Relaxed surfaces of LiVO3 (R-3)

Miller indices refer to the conventional cell with roughly a = 5.0 Å, c = 14.0 Å. A slab's termination, or an adsorbate's site, needn't be the most stable one. Unless it was free, the lattice is the bulk crystal's, which may come from another functional.

A (0001) slab (6 Li, 18 O and 6 V atoms), relaxed in r2SCAN:
30
Lattice="4.8894 0 0 -2.4447 4.2344 0 0 0 27.9483" pbc="T T F"
Li 0 0 7.745
O 3.087 0.011 8.25
O 0.911 1.556 8.25
O 3.336 2.667 8.25
V 0 2.823 8.952
V 2.445 1.411 9.653
O -0.888 1.567 10.374
O 1.532 2.682 10.374
O -0.644 4.22 10.374
Li 0 0 11.353
Li 0 2.823 11.939
O 3.367 0.144 12.905
O 0.886 1.247 12.905
O 3.082 2.844 12.905
V 2.445 1.411 13.611
V 0 0 14.338
O 1.559 0.165 15.044
O 3.968 1.268 15.044
O 1.808 2.802 15.044
Li 0 2.823 16.01
Li 2.445 1.411 16.595
O 0.644 1.425 17.574
O -1.532 2.964 17.574
O 0.888 4.079 17.574
V 0 0 18.295
V 0 2.823 18.996
O -0.642 1.4 19.698
O 1.553 2.978 19.698
O -0.911 4.09 19.698
Li 2.445 1.411 20.204

A (10-17) slab (12 Li, 36 O and 12 V atoms), relaxed in r2SCAN:
60
Lattice="4.8894 0 0 -2.4447 10.9266 0 0 0 26.0146" pbc="T T F"
O -1.024 8.833 7.373
O 1.543 9.782 7.654
Li 0.017 0.54 7.917
O 1.842 0.364 8.422
V 0.024 9.664 8.428
O 2.991 6.598 8.588
V 2.516 8.187 8.612
O 4.037 1.847 9.035
O 0.848 8.035 9.217
O 1.584 2.918 9.515
Li 2.516 4.707 9.523
Li -0.138 6.369 9.598
O -1.521 8.992 9.831
V 2.497 1.093 10.23
V 0.056 2.708 10.207
O -0.602 4.334 10.215
O 0.695 10.432 10.324
O 0.929 0.981 10.95
O 1.519 5.699 10.894
Li 0.006 8.564 11.197
Li 2.466 10.106 11.26
O 3.386 1.958 11.43
O -0.893 6.682 11.41
O 0.648 3.333 12.136
V -0.012 4.916 12.12
V 2.42 6.534 12.095
O 1.801 8.13 12.053
O -0.93 9.546 12.716
O 3.332 4.758 12.842
Li -0.01 1.481 13.001
Li 2.455 2.908 13.014
O 1.557 10.558 13.172
O 0.93 5.769 13.298
O 1.796 1.056 13.878
V 2.469 8.782 13.919
V 0.012 10.399 13.894
O 3.088 7.185 13.962
O 3.948 2.431 14.585
O 0.893 8.634 14.604
Li 2.424 5.209 14.754
Li -0.006 6.751 14.817
O 1.516 3.408 15.065
O -1.519 9.617 15.121
O -0.695 4.883 15.691
O 3.046 0.055 15.8
V 2.389 1.681 15.807
V -0.052 3.296 15.785
O 1.521 6.323 16.184
Li 0.138 8.946 16.417
O 0.861 1.471 16.5
Li 2.374 10.609 16.491
O -0.848 7.281 16.798
O 3.298 2.542 16.98
V 2.373 7.128 17.403
O 1.898 8.717 17.427
O 0.603 4.025 17.593
V -0.024 5.651 17.586
Li 2.428 3.848 18.098
O 3.346 5.534 18.361
O 1.024 6.482 18.642

A (10-14) slab (8 Li, 24 O and 8 V atoms), relaxed in r2SCAN:
40
Lattice="4.8894 0 0 0 7.3245 0 0 0 25.0162" pbc="T T F"
O 1.418 6.054 7.348
O 3.833 0.09 7.602
O 0.893 3.333 7.873
Li 0.214 1.497 8.218
V 0.423 4.865 8.294
V 2.69 6.657 8.446
O 3.57 4.897 8.456
Li 2.514 2.997 8.886
O 1.786 0.794 9.064
O 4.039 2.084 9.803
O 1.065 5.226 9.792
O 3.241 6.7 10.354
O 1.582 2.687 10.783
V 2.368 0.83 10.866
Li 2.323 4.561 11.179
V 4.791 2.458 11.262
Li 4.857 5.99 11.336
O 0.987 0.374 11.668
O 4.221 3.997 11.655
O 3.473 1.385 12.174
O 1.416 5.143 12.842
O 3.902 6.154 13.348
O 0.669 2.531 13.362
Li 0.032 0.538 13.68
Li 2.566 1.966 13.837
V 0.099 4.07 13.754
O 3.307 3.841 14.233
V 2.521 5.698 14.151
O 1.649 7.152 14.662
O 3.824 1.301 15.224
O 0.85 4.444 15.214
O 3.104 5.734 15.952
Li 2.376 3.531 16.13
O 1.319 1.631 16.56
V 2.199 7.195 16.57
V 4.467 1.663 16.722
Li 4.676 5.031 16.799
O 3.996 3.195 17.144
O 1.057 6.438 17.415
O 3.472 0.474 17.668

A (20-25) slab (14 Li, 42 O and 14 V atoms), relaxed in r2SCAN:
70
Lattice="4.8894 0 0 -2.4447 11.7003 0 0 0 26.8773" pbc="T T F"
O -1.74 8.568 7.25
O -0.941 11.096 7.348
O 4.054 0.127 8.046
Li -0.07 7.858 8.053
V 2.633 9.877 8.062
O 0.926 9.463 8.463
V 0.158 11.238 8.644
Li 0.14 1.633 8.95
O 0.553 3.741 9.032
O 1.346 6.332 9.003
O 1.882 0.963 9.489
O -1.467 9.878 9.548
O -0.962 7.01 9.649
Li 2.327 3.018 9.849
V 0.05 5.115 9.8
O 3.263 4.723 10.225
V 2.437 6.536 10.339
O 4.014 1.871 10.62
Li 0.019 8.866 10.564
O 0.701 10.884 10.62
O 1.811 7.97 11.105
O 0.899 5.254 11.25
Li 2.45 10.076 11.281
V 2.416 0.572 11.351
O 1.573 2.451 11.602
O 0.917 0.057 11.956
V -0.04 2.011 12.094
Li 2.407 4.19 12.302
O 3.087 6.268 12.325
O -0.918 8.931 12.364
O 3.411 0.784 12.782
O -0.651 3.435 12.798
Li -0.027 5.506 13.033
V 2.443 7.686 13.064
O 1.547 9.585 13.221
O 0.897 7.223 13.657
V 0.002 9.122 13.813
Li 2.471 11.303 13.845
O 0.651 1.673 14.079
O 1.479 4.324 14.095
O -1.527 7.878 14.513
Li 2.482 0.918 14.575
O -0.642 10.54 14.552
V 0.04 3.097 14.784
O -0.917 5.051 14.921
O 3.317 2.657 15.275
V 2.473 4.536 15.526
Li -0.005 6.732 15.596
O 1.546 11.554 15.628
O 0.634 8.839 15.772
O 0.875 3.237 16.257
O 1.744 5.925 16.258
Li 2.425 7.942 16.313
V 0.007 10.273 16.539
O 1.627 0.385 16.653
Li 2.563 2.09 17.029
V 2.395 11.693 17.078
O -1.483 9.799 17.229
O -0.978 6.93 17.33
O 3.008 4.145 17.388
O 4.337 1.367 17.846
Li -0.14 3.476 17.928
O 1.099 10.477 17.874
V 2.286 5.57 18.234
O 1.519 7.345 18.414
O 0.836 4.981 18.831
V -0.188 6.932 18.815
Li 2.514 8.951 18.824
O 3.386 5.712 19.529
O -0.705 8.24 19.627
